Relaxed structures from a DFT study of an N dangling bond (backed by two Ga and one Al) near the interface of SiO2 on the polar faces of Al0.25Ga0.75N

They can include metastable forms and reference structures, such as a clean host or a free molecule. Learned potentials proposed many of the starting structures, and made any amorphous part.

A reaction's end (Al20Ga59H7N75O73Si33, net moment 1 μB), relaxed in r2SCAN:
267
Lattice="11.4786 0 0 -0.4415 11.4701 0 0.8757 -0.6175 24.9292" pbc="T T T"
N 2.288 8.832 0.445
N 8.497 7.173 0.493
N 4.629 11.056 0.585
N 9.387 4.151 0.681
N 6.226 4.892 0.734
N 3.281 5.715 0.671
N 0.153 6.446 0.692
N 5.432 7.941 0.685
N 7.786 10.321 0.847
N 1.881 0.404 0.873
N 10.366 1.123 0.936
N 7.225 1.901 0.87
N 4.137 2.681 0.945
N 10.749 9.562 0.855
N 1.014 3.394 1.081
Ga 8.018 5.404 1.249
Ga 10.29 7.712 1.237
Ga 4.09 9.297 1.211
Ga 3.747 0.836 1.311
Ga 11.126 4.713 1.326
Ga 1.914 7.024 1.256
Ga 7.224 8.514 1.314
Al 1.048 10.055 1.289
Ga 6.793 0.079 1.352
Ga 9.013 2.387 1.411
Ga 2.806 3.976 1.407
Al 5.008 6.177 1.356
Al 9.48 10.848 1.447
Al 0.584 1.617 1.476
Ga 5.91 3.166 1.496
N 8.03 5.448 3.239
N 1.973 7.008 3.247
N 10.275 7.719 3.216
N 4.106 9.224 3.218
N 1.101 9.977 3.205
N 6.776 0.086 3.304
N 3.728 0.85 3.286
N 0.623 1.623 3.343
N 11.161 4.695 3.289
N 5.003 6.219 3.263
N 7.161 8.482 3.261
N 9.443 10.79 3.319
N 8.975 2.402 3.354
N 5.912 3.205 3.409
N 2.823 3.999 3.359
Ga 1.956 0.318 3.887
Ga 10.318 1.118 3.943
Ga 4.126 2.65 3.944
Ga 1.035 3.432 3.928
Ga 9.385 4.208 3.927
Al 6.315 4.977 3.916
Al 3.264 5.749 3.906
Ga 0.166 6.483 3.875
Ga 8.515 7.219 3.895
Al 5.423 7.986 3.861
Al 2.384 8.755 3.88
Ga 10.782 9.499 3.869
Ga 7.66 10.271 3.923
Ga 4.575 11.017 3.919
Ga 7.209 1.871 3.969
N 1.942 0.336 5.831
N 6.325 4.974 5.814
N 3.235 5.757 5.81
N 8.525 7.245 5.849
N 5.416 8.025 5.777
N 2.407 8.736 5.81
N 10.777 9.511 5.817
N 10.318 1.11 5.875
N 7.192 1.837 5.906
N 4.117 2.647 5.885
N 0.997 3.444 5.869
N 9.442 4.214 5.874
N 0.189 6.451 5.851
N 7.624 10.308 5.88
N 4.601 11.005 5.887
Al 1.93 6.982 6.423
Al 6.767 0.086 6.488
Ga 3.703 0.839 6.482
Ga 0.62 1.623 6.471
Ga 8.981 2.397 6.461
Ga 5.899 3.187 6.489
Ga 2.782 3.958 6.452
Al 11.186 4.695 6.451
Ga 8.08 5.463 6.519
Ga 5.012 6.247 6.504
Ga 10.306 7.741 6.462
Ga 7.176 8.504 6.499
Al 4.143 9.253 6.453
Ga 1.059 10.028 6.46
Ga 9.433 10.777 6.455
N 11.187 4.666 8.338
N 1.933 6.959 8.325
N 6.764 0.106 8.385
N 3.676 0.884 8.438
N 0.654 1.576 8.417
N 8.98 2.383 8.381
N 5.869 3.226 8.445
N 2.814 3.917 8.39
N 10.281 7.769 8.411
N 4.182 9.229 8.369
N 1.071 10.092 8.427
N 9.443 10.765 8.392
N 8.039 5.443 8.473
N 5.064 6.245 8.501
N 7.136 8.479 8.466
Al 4.12 2.675 8.944
Ga 0.122 6.461 8.945
Ga 2.384 8.757 8.923
Ga 10.314 1.101 8.977
Ga 7.21 1.908 9.029
Ga 1.035 3.389 9.039
Ga 9.421 4.164 9.022
Ga 3.277 5.682 9.034
Ga 7.662 10.28 9.008
Ga 4.564 11.041 9.032
Al 1.961 0.368 9.051
Al 6.324 4.949 9.137
Ga 8.519 7.239 9.109
Ga 10.783 9.535 9.08
Al 5.426 8.006 9.155
N 4.09 2.726 10.782
N 10.305 1.117 10.882
N 9.438 4.101 10.934
N 0.158 6.486 10.87
N 2.365 8.684 10.86
N 7.697 10.288 10.927
N 1.995 0.388 11.003
N 7.258 1.913 10.981
N 0.997 3.306 10.985
N 3.207 5.719 11.023
N 4.536 11.021 11.023
N 6.32 4.929 11.099
N 8.54 7.242 11.051
N 10.832 9.576 11.082
Al 1.879 6.95 11.194
N 5.347 8.076 11.15
Ga 6.798 0.111 11.53
Ga 3.808 1 11.513
Ga 11.203 4.669 11.524
Ga 9.438 10.829 11.54
Al 0.554 1.537 11.567
Al 9.025 2.366 11.563
Ga 5.823 3.08 11.584
Ga 1.183 10.05 11.581
Ga 2.752 3.889 11.659
Ga 8.166 5.405 11.666
Ga 10.335 7.737 11.748
Ga 7.222 8.537 11.694
Al 3.947 9.333 11.663
Ga 4.979 6.211 11.804
O 5.072 1.969 13.036
O 2.676 9.75 13.112
O 11.717 0.947 13.184
H 2.801 3.78 13.178
O 6.949 -0.066 13.301
O 9.313 2.126 13.255
O 11.397 5.133 13.264
H 10.542 7.85 13.262
O 8.7 5.253 13.382
O 7.526 8.91 13.464
O 4.992 6.021 13.631
O 9.091 11.03 13.751
Si 10.3 1.075 13.966
Si 7.504 10.404 14.051
Si 10.091 5.23 14.191
Si 5.208 2.265 14.647
O 3.278 7.69 14.605
Si 3.009 9.273 14.681
O 6.389 3.404 14.766
O 4.401 10.036 14.909
Si 4.144 6.352 14.962
O 3.736 2.714 15.149
O 10.158 3.993 15.224
O 10.106 6.543 15.178
O 3 5.228 15.255
O 10.632 1.451 15.502
O 5.611 1.011 15.571
O 6.922 10.47 15.574
O 1.158 3.232 15.687
Si 2.693 3.743 15.829
O 1.896 9.535 15.823
O 7.759 5.581 15.891
Si 5.374 10.909 15.863
Si 11.071 2.947 16.016
Si 7.125 4.067 16.063
O 5.047 6.589 16.33
Si 8.954 6.66 16.288
O 8.64 8.258 16.517
O 10.928 9.643 16.646
O 8.135 3 16.741
O 5.922 4.27 17.136
Si 0.974 9.381 17.166
Si 9.478 9.383 17.349
O 2.977 3.77 17.399
O 4.87 10.557 17.351
O 10.625 3.058 17.581
O 8.626 10.741 17.626
Si 5.589 5.767 17.659
O 9.47 6.173 17.747
O 1.08 7.923 17.913
Si 9.069 2.961 18.079
O 1.442 10.526 18.237
O 6.919 6.279 18.486
O 4.387 5.638 18.722
Si 3.135 4.604 18.753
O 9.877 8.898 18.848
Si 5.369 -0.463 18.905
O 8.884 1.582 18.879
Si 8.428 5.776 18.925
Si 8.476 0.031 18.955
O 1.829 5.532 18.977
O 6.9 -0.076 19.146
O 4.489 0.89 19.117
O 8.574 4.162 19.067
Si 1.384 7.057 19.28
Si 1.68 -0.375 19.758
O 3.405 3.431 19.82
O 4.446 9.728 19.799
O 2.09 1.179 19.947
O 2.602 7.811 20.027
Si 3.576 1.847 20.076
Si 9.951 9.832 20.184
O 11.183 10.868 20.171
O 8.902 6.491 20.291
O 11.575 6.876 20.268
O 8.65 10.768 20.267
Si 3.262 9.11 20.726
O 2.14 10.273 20.816
Si 10.189 7.118 21.056
O 10.051 8.711 21.324
O 4.302 1.861 21.517
O 5.863 -0.238 22.042
O 3.629 8.675 22.257
Si 5.248 1.134 22.58
O 10.116 6.45 22.566
O 6.202 8.661 23.137
O 5.359 4.246 23.171
O 2.769 4.928 23.182
O 11.489 4.268 23.293
O 1.476 7.369 23.252
O 10.204 1.908 23.378
O 6.397 1.954 23.385
O 8.775 4.088 23.37
O 7.421 6.265 23.397
O 1.555 0.863 23.51
O 4.715 6.669 23.544
Ga 6.034 10.391 23.515
O 8.222 -0.545 23.584
H 2.903 3.045 23.65
O 8.764 8.335 23.573
Si 2.667 8.386 23.553
O 10.351 10.35 23.616
O 4.169 0.524 23.714
Ga 7.003 3.733 23.711
Ga 1.157 5.612 23.655
Si 8.976 6.75 23.682
O 1.96 9.853 23.687
Si 10.206 3.453 23.791
Si 4.214 5.14 23.788
Si 6.187 7.268 23.834
Ga 11.291 0.593 23.884
Si 2.715 -0.079 24.041
H 3.234 2.506 24.04
Si 8.879 9.864 24.003
H 8.072 1.253 24.774
H 11.574 9.037 24.762
H 5.134 2.103 24.862

A reaction's end (Al20Ga59H7N75O73Si33, net moment 1 μB), relaxed in r2SCAN:
267
Lattice="11.4786 0 0 -0.4415 11.4701 0 0.8757 -0.6175 24.9292" pbc="T T T"
N 2.296 8.836 0.446
N 8.495 7.173 0.49
N 4.627 11.058 0.589
N 9.394 4.15 0.688
N 6.238 4.89 0.747
N 3.296 5.715 0.717
N 0.159 6.448 0.706
N 5.423 7.93 0.688
N 10.755 9.564 0.849
N 7.786 10.32 0.842
N 1.889 0.403 0.879
N 10.365 1.121 0.939
N 7.227 1.899 0.871
N 4.139 2.688 0.951
N 1.025 3.393 1.052
Ga 10.292 7.713 1.233
Ga 4.094 9.296 1.216
Ga 3.75 0.842 1.317
Ga 11.135 4.71 1.33
Ga 8.026 5.405 1.255
Ga 1.92 7.027 1.267
Ga 7.22 8.512 1.307
Al 1.055 10.057 1.291
Ga 6.795 0.079 1.352
Ga 9.013 2.387 1.415
Ga 2.807 3.975 1.421
Al 5.02 6.173 1.376
Al 9.481 10.846 1.445
Al 0.587 1.619 1.467
Ga 5.914 3.166 1.502
N 8.036 5.448 3.245
N 10.277 7.721 3.214
N 4.109 9.224 3.223
N 1.104 9.978 3.207
N 6.778 0.085 3.304
N 3.731 0.851 3.291
N 0.625 1.626 3.337
N 11.167 4.693 3.291
N 5.009 6.218 3.278
N 1.976 7.011 3.257
N 7.162 8.482 3.258
N 9.445 10.789 3.317
N 8.976 2.402 3.357
N 5.914 3.204 3.415
N 2.82 3.996 3.367
Ga 1.957 0.32 3.886
Ga 10.321 1.117 3.94
Ga 1.034 3.43 3.936
Ga 9.389 4.208 3.929
Al 6.321 4.975 3.923
Al 3.267 5.749 3.911
Ga 0.168 6.484 3.876
Ga 8.518 7.221 3.895
Al 5.427 7.987 3.867
Al 2.386 8.757 3.886
Ga 10.785 9.499 3.869
Ga 7.662 10.27 3.922
Ga 4.578 11.017 3.921
Ga 7.212 1.87 3.972
Ga 4.128 2.649 3.951
N 1.944 0.338 5.831
N 6.329 4.974 5.82
N 3.237 5.757 5.814
N 5.419 8.027 5.781
N 2.409 8.738 5.814
N 10.78 9.512 5.817
N 10.322 1.111 5.873
N 7.195 1.837 5.908
N 4.119 2.648 5.89
N 0.998 3.443 5.874
N 9.445 4.214 5.876
N 0.19 6.451 5.852
N 8.528 7.246 5.85
N 7.627 10.308 5.879
N 4.604 11.007 5.889
Al 1.931 6.983 6.425
Al 6.77 0.086 6.489
Ga 3.705 0.839 6.484
Ga 0.622 1.623 6.474
Ga 8.984 2.397 6.462
Ga 5.902 3.187 6.493
Ga 2.784 3.958 6.456
Al 11.189 4.696 6.454
Ga 8.084 5.464 6.521
Ga 5.015 6.247 6.506
Ga 10.308 7.742 6.463
Ga 7.18 8.505 6.501
Al 4.146 9.254 6.456
Ga 1.062 10.03 6.462
Ga 9.435 10.778 6.455
N 11.19 4.668 8.34
N 1.935 6.961 8.327
N 6.766 0.107 8.386
N 3.678 0.886 8.439
N 0.656 1.577 8.419
N 8.983 2.385 8.381
N 5.871 3.227 8.448
N 2.816 3.919 8.393
N 10.284 7.771 8.411
N 4.184 9.231 8.372
N 1.074 10.094 8.428
N 9.445 10.766 8.392
N 8.041 5.444 8.474
N 5.066 6.246 8.503
N 7.139 8.481 8.467
Al 4.122 2.676 8.946
Ga 0.125 6.463 8.947
Ga 2.386 8.758 8.925
Ga 10.316 1.102 8.978
Ga 7.213 1.909 9.029
Ga 1.038 3.391 9.04
Ga 9.423 4.166 9.023
Ga 3.279 5.684 9.036
Ga 7.665 10.281 9.009
Ga 4.567 11.043 9.034
Al 1.963 0.369 9.054
Al 6.326 4.951 9.138
Ga 8.522 7.241 9.109
Ga 10.785 9.537 9.082
Al 5.428 8.008 9.157
N 4.092 2.728 10.783
N 10.307 1.119 10.883
N 9.44 4.103 10.935
N 0.16 6.489 10.871
N 2.367 8.686 10.862
N 7.7 10.29 10.928
N 1.998 0.39 11.005
N 7.26 1.915 10.981
N 0.999 3.308 10.987
N 3.208 5.721 11.023
N 4.539 11.023 11.024
N 6.322 4.931 11.1
N 8.543 7.244 11.051
N 10.835 9.578 11.083
Al 1.881 6.952 11.196
N 5.349 8.079 11.151
Ga 6.8 0.113 11.529
Ga 3.811 1.002 11.516
Ga 11.205 4.672 11.524
Ga 9.44 10.831 11.542
Al 0.556 1.539 11.568
Al 9.027 2.368 11.563
Ga 5.825 3.082 11.583
Ga 1.186 10.053 11.585
Ga 2.754 3.891 11.659
Ga 8.168 5.407 11.665
Ga 10.338 7.74 11.749
Ga 7.225 8.539 11.694
Al 3.95 9.336 11.664
Ga 4.981 6.213 11.803
O 5.072 1.97 13.035
O 2.675 9.76 13.111
O 11.719 0.95 13.185
H 2.803 3.781 13.178
O 6.951 -0.064 13.3
O 9.313 2.127 13.255
O 11.4 5.138 13.264
H 10.544 7.855 13.263
O 8.702 5.259 13.38
O 7.529 8.911 13.464
O 4.991 6.026 13.63
O 9.093 11.031 13.749
Si 10.301 1.077 13.966
Si 7.507 10.406 14.05
Si 10.093 5.236 14.19
Si 5.208 2.269 14.645
O 3.274 7.695 14.598
Si 3.009 9.279 14.68
O 6.387 3.41 14.762
O 4.403 10.039 14.907
Si 4.139 6.358 14.958
O 3.735 2.717 15.146
O 10.156 3.996 15.219
O 2.996 5.232 15.248
O 10.108 6.548 15.177
O 10.63 1.453 15.501
O 5.613 1.015 15.568
O 6.925 10.473 15.571
O 1.156 3.235 15.682
Si 2.69 3.748 15.823
O 1.899 9.542 15.825
O 7.757 5.591 15.886
Si 5.377 10.913 15.859
Si 11.069 2.951 16.012
Si 7.124 4.076 16.057
O 5.04 6.598 16.326
Si 8.954 6.667 16.285
O 8.644 8.266 16.515
O 10.93 9.653 16.645
O 8.133 3.009 16.735
O 5.919 4.28 17.129
Si 0.976 9.389 17.167
Si 9.481 9.391 17.348
O 4.878 10.56 17.348
O 2.973 3.777 17.393
O 10.62 3.066 17.576
O 8.624 10.746 17.625
Si 5.584 5.776 17.654
O 9.467 6.179 17.743
O 1.079 7.928 17.911
Si 9.064 2.969 18.075
O 1.445 10.53 18.241
O 6.914 6.291 18.48
Si 3.131 4.608 18.747
O 4.382 5.644 18.717
O 9.883 8.909 18.848
Si 5.371 -0.462 18.902
O 8.872 1.589 18.871
Si 8.421 5.784 18.919
Si 8.475 0.036 18.954
O 1.823 5.533 18.976
O 4.493 0.892 19.109
O 8.56 4.17 19.059
O 6.902 -0.081 19.157
Si 1.38 7.06 19.277
Si 1.69 -0.372 19.764
O 3.402 3.435 19.813
O 4.447 9.726 19.791
O 2.107 1.177 19.962
O 2.602 7.809 20.023
Si 3.591 1.854 20.076
Si 9.958 9.841 20.185
O 11.192 10.874 20.179
O 8.895 6.502 20.283
O 11.57 6.882 20.265
O 8.66 10.783 20.266
H 11.343 3.175 20.354
H 10.82 2.819 20.742
Si 3.268 9.106 20.722
O 2.145 10.266 20.819
Si 10.182 7.123 21.052
O 10.05 8.718 21.323
O 4.346 1.886 21.5
O 5.799 -0.262 22.077
O 3.643 8.662 22.247
Si 5.255 1.152 22.591
O 10.101 6.454 22.558
O 5.351 4.174 23.232
O 1.542 7.324 23.248
O 6.16 8.637 23.158
O 11.471 4.292 23.298
O 2.759 4.723 23.324
O 6.454 1.927 23.369
O 10.2 1.913 23.381
O 8.779 4.096 23.38
O 7.406 6.254 23.398
O 4.693 6.604 23.537
Ga 6.026 10.374 23.524
O 8.212 -0.561 23.568
O 1.559 0.911 23.556
O 8.748 8.33 23.569
Si 2.69 8.39 23.551
O 10.349 10.355 23.613
O 4.146 0.64 23.737
Ga 7.021 3.709 23.726
Ga 1.196 5.573 23.678
Si 8.963 6.743 23.677
O 2.001 9.876 23.671
Si 10.209 3.459 23.798
Si 4.208 5.073 23.84
Si 6.157 7.236 23.838
Ga 11.289 0.599 23.889
Si 8.877 9.859 23.997
Si 2.727 -0.046 24.05
H 8.068 1.253 24.774
H 11.578 9.042 24.757
H 5.109 2.109 24.866

A reaction's end (Al20Ga59H7N75O73Si33, net moment 1 μB), relaxed in r2SCAN:
267
Lattice="11.4786 0 0 -0.4415 11.4701 0 0.8757 -0.6175 24.9292" pbc="T T T"
N 2.291 8.836 0.45
N 8.495 7.173 0.492
N 4.629 11.053 0.586
N 9.395 4.152 0.685
N 6.232 4.888 0.738
N 3.289 5.706 0.69
N 0.156 6.44 0.701
N 5.424 7.932 0.686
N 7.788 10.321 0.845
N 1.877 0.409 0.873
N 10.373 1.126 0.934
N 7.225 1.899 0.869
N 1.01 3.386 0.872
N 10.75 9.559 0.853
N 4.133 2.678 0.952
Ga 10.291 7.708 1.238
Ga 4.092 9.295 1.216
Ga 3.746 0.833 1.313
Ga 11.142 4.699 1.347
Ga 8.023 5.402 1.252
Ga 1.919 7.024 1.26
Ga 7.22 8.513 1.311
Al 1.047 10.059 1.29
Ga 6.793 0.079 1.352
Ga 9.013 2.387 1.41
Ga 2.782 3.961 1.403
Al 5.012 6.17 1.366
Al 9.484 10.85 1.446
Al 0.59 1.645 1.473
Ga 5.907 3.163 1.496
N 8.031 5.447 3.241
N 1.973 7.009 3.25
N 10.274 7.719 3.216
N 4.106 9.223 3.221
N 1.1 9.98 3.206
N 6.775 0.086 3.304
N 3.726 0.849 3.288
N 0.626 1.638 3.333
N 2.807 3.995 3.347
N 11.166 4.69 3.291
N 5.003 6.216 3.27
N 7.16 8.482 3.26
N 9.444 10.793 3.317
N 8.974 2.403 3.353
N 5.909 3.204 3.41
Ga 1.951 0.323 3.884
Ga 10.323 1.122 3.939
Ga 4.119 2.652 3.94
Ga 1.032 3.435 3.945
Ga 9.389 4.209 3.929
Al 6.316 4.974 3.919
Al 3.261 5.743 3.903
Ga 0.164 6.48 3.877
Ga 8.514 7.219 3.895
Al 5.423 7.985 3.864
Al 2.382 8.756 3.882
Ga 10.782 9.499 3.869
Ga 7.661 10.272 3.921
Ga 4.574 11.017 3.92
Ga 7.208 1.872 3.969
N 1.94 0.338 5.829
N 6.325 4.973 5.816
N 3.233 5.755 5.808
N 8.525 7.245 5.85
N 5.415 8.025 5.778
N 2.406 8.736 5.811
N 10.776 9.511 5.817
N 10.319 1.111 5.872
N 7.191 1.837 5.906
N 4.114 2.648 5.883
N 0.996 3.444 5.878
N 9.442 4.214 5.876
N 0.188 6.451 5.852
N 7.624 10.308 5.879
N 4.6 11.006 5.887
Al 1.929 6.981 6.423
Al 6.766 0.086 6.487
Ga 3.702 0.84 6.48
Ga 0.619 1.622 6.475
Ga 8.981 2.397 6.461
Ga 5.897 3.186 6.489
Ga 2.782 3.958 6.456
Al 11.184 4.696 6.455
Ga 8.08 5.463 6.519
Ga 5.01 6.246 6.503
Ga 10.305 7.742 6.462
Ga 7.176 8.505 6.499
Al 4.143 9.253 6.453
Ga 1.059 10.029 6.459
Ga 9.433 10.779 6.454
N 11.186 4.667 8.341
N 1.933 6.96 8.325
N 6.764 0.106 8.385
N 3.676 0.885 8.437
N 0.653 1.576 8.42
N 8.979 2.384 8.381
N 5.868 3.226 8.445
N 2.814 3.918 8.393
N 10.281 7.77 8.411
N 4.181 9.23 8.37
N 1.071 10.093 8.426
N 9.442 10.766 8.391
N 8.038 5.443 8.473
N 5.063 6.245 8.501
N 7.136 8.48 8.466
Al 4.119 2.675 8.945
Ga 0.122 6.462 8.946
Ga 2.384 8.757 8.922
Ga 10.313 1.102 8.978
Ga 7.21 1.908 9.028
Ga 1.035 3.39 9.04
Ga 9.42 4.165 9.023
Ga 3.276 5.683 9.036
Ga 7.662 10.281 9.007
Ga 4.564 11.041 9.031
Al 1.961 0.368 9.052
Al 6.323 4.949 9.137
Ga 8.518 7.239 9.109
Ga 10.782 9.536 9.08
Al 5.425 8.007 9.155
N 4.089 2.726 10.783
N 10.304 1.118 10.883
N 9.437 4.101 10.935
N 0.157 6.487 10.871
N 2.365 8.685 10.86
N 7.697 10.289 10.927
N 1.995 0.388 11.003
N 7.258 1.914 10.98
N 0.997 3.307 10.987
N 3.206 5.72 11.024
N 4.536 11.021 11.023
N 6.32 4.93 11.1
N 8.54 7.242 11.051
N 10.832 9.577 11.081
Al 1.879 6.951 11.195
N 5.347 8.077 11.15
Ga 6.798 0.111 11.529
Ga 3.807 1 11.513
Ga 11.203 4.67 11.524
Ga 9.438 10.83 11.54
Al 0.554 1.538 11.567
Al 9.024 2.367 11.563
Ga 5.823 3.08 11.584
Ga 1.182 10.05 11.581
Ga 2.752 3.889 11.66
Ga 8.165 5.406 11.666
Ga 10.335 7.738 11.748
Ga 7.222 8.538 11.694
Al 3.947 9.334 11.663
Ga 4.979 6.212 11.804
O 5.072 1.972 13.037
O 2.676 9.752 13.112
O 11.717 0.949 13.185
H 2.802 3.781 13.179
O 6.949 -0.065 13.301
O 9.312 2.127 13.256
O 11.398 5.134 13.265
H 10.542 7.853 13.262
O 8.701 5.255 13.382
O 7.527 8.911 13.464
O 4.993 6.023 13.631
O 9.092 11.031 13.751
Si 10.3 1.076 13.967
Si 7.505 10.405 14.051
Si 10.092 5.232 14.191
Si 5.21 2.268 14.647
O 3.28 7.693 14.605
Si 3.01 9.276 14.681
O 6.39 3.408 14.767
O 4.401 10.04 14.909
Si 4.145 6.355 14.962
O 3.738 2.717 15.152
O 10.158 3.995 15.224
O 10.108 6.545 15.179
O 3 5.231 15.254
O 10.632 1.453 15.502
O 5.614 1.014 15.571
O 6.923 10.471 15.573
O 1.159 3.234 15.687
Si 2.693 3.746 15.829
O 1.898 9.537 15.825
O 7.76 5.585 15.893
Si 5.376 10.912 15.862
Si 11.072 2.949 16.015
Si 7.127 4.071 16.063
O 5.048 6.592 16.33
Si 8.955 6.663 16.289
O 8.642 8.261 16.518
O 10.93 9.645 16.648
O 8.136 3.004 16.742
O 5.923 4.274 17.137
Si 0.977 9.384 17.168
O 2.975 3.776 17.4
Si 9.48 9.386 17.35
O 4.873 10.56 17.35
O 10.626 3.061 17.581
O 8.628 10.743 17.627
Si 5.59 5.771 17.659
O 9.472 6.176 17.747
O 1.083 7.927 17.918
Si 9.07 2.964 18.079
O 1.444 10.53 18.239
O 6.921 6.283 18.486
O 4.388 5.643 18.721
Si 3.136 4.608 18.753
O 9.88 8.901 18.85
Si 5.372 -0.459 18.903
O 8.885 1.585 18.88
Si 8.429 5.779 18.926
Si 8.478 0.034 18.956
O 1.831 5.536 18.984
O 6.903 -0.074 19.148
O 4.492 0.894 19.114
O 8.576 4.165 19.067
Si 1.386 7.061 19.285
Si 1.684 -0.37 19.759
O 3.409 3.435 19.82
O 4.449 9.732 19.797
O 2.094 1.183 19.949
O 2.603 7.815 20.034
Si 3.58 1.851 20.074
Si 9.954 9.835 20.185
O 11.187 10.87 20.175
O 8.903 6.495 20.291
O 11.576 6.88 20.272
O 8.654 10.773 20.267
Si 3.267 9.116 20.728
O 2.144 10.278 20.818
Si 10.189 7.121 21.059
O 10.052 8.714 21.326
O 4.312 1.864 21.513
O 5.854 -0.241 22.052
O 3.64 8.685 22.257
Si 5.252 1.139 22.585
O 10.112 6.453 22.568
O 6.179 8.645 23.146
O 5.391 4.266 23.157
O 1.53 7.331 23.242
O 11.491 4.265 23.289
O 2.764 4.804 23.25
O 10.212 1.908 23.381
O 6.406 1.956 23.385
O 8.783 4.09 23.373
O 7.412 6.263 23.399
O 1.57 0.884 23.503
Ga 6.031 10.38 23.518
O 8.218 -0.552 23.577
O 4.683 6.646 23.551
O 8.757 8.335 23.57
Si 2.687 8.383 23.557
O 10.352 10.351 23.615
O 4.166 0.546 23.72
H 3.444 2.879 23.682
Ga 7.017 3.728 23.717
Ga 1.172 5.59 23.672
Si 8.967 6.75 23.682
O 1.966 9.851 23.686
Si 10.211 3.453 23.796
Si 4.218 5.099 23.812
Si 6.163 7.249 23.836
Ga 11.299 0.591 23.883
Si 2.719 -0.075 24.041
Si 8.879 9.863 24.002
H 8.07 1.251 24.773
H 1.912 2.735 24.776
H 11.574 9.036 24.76
H 5.107 2.1 24.867
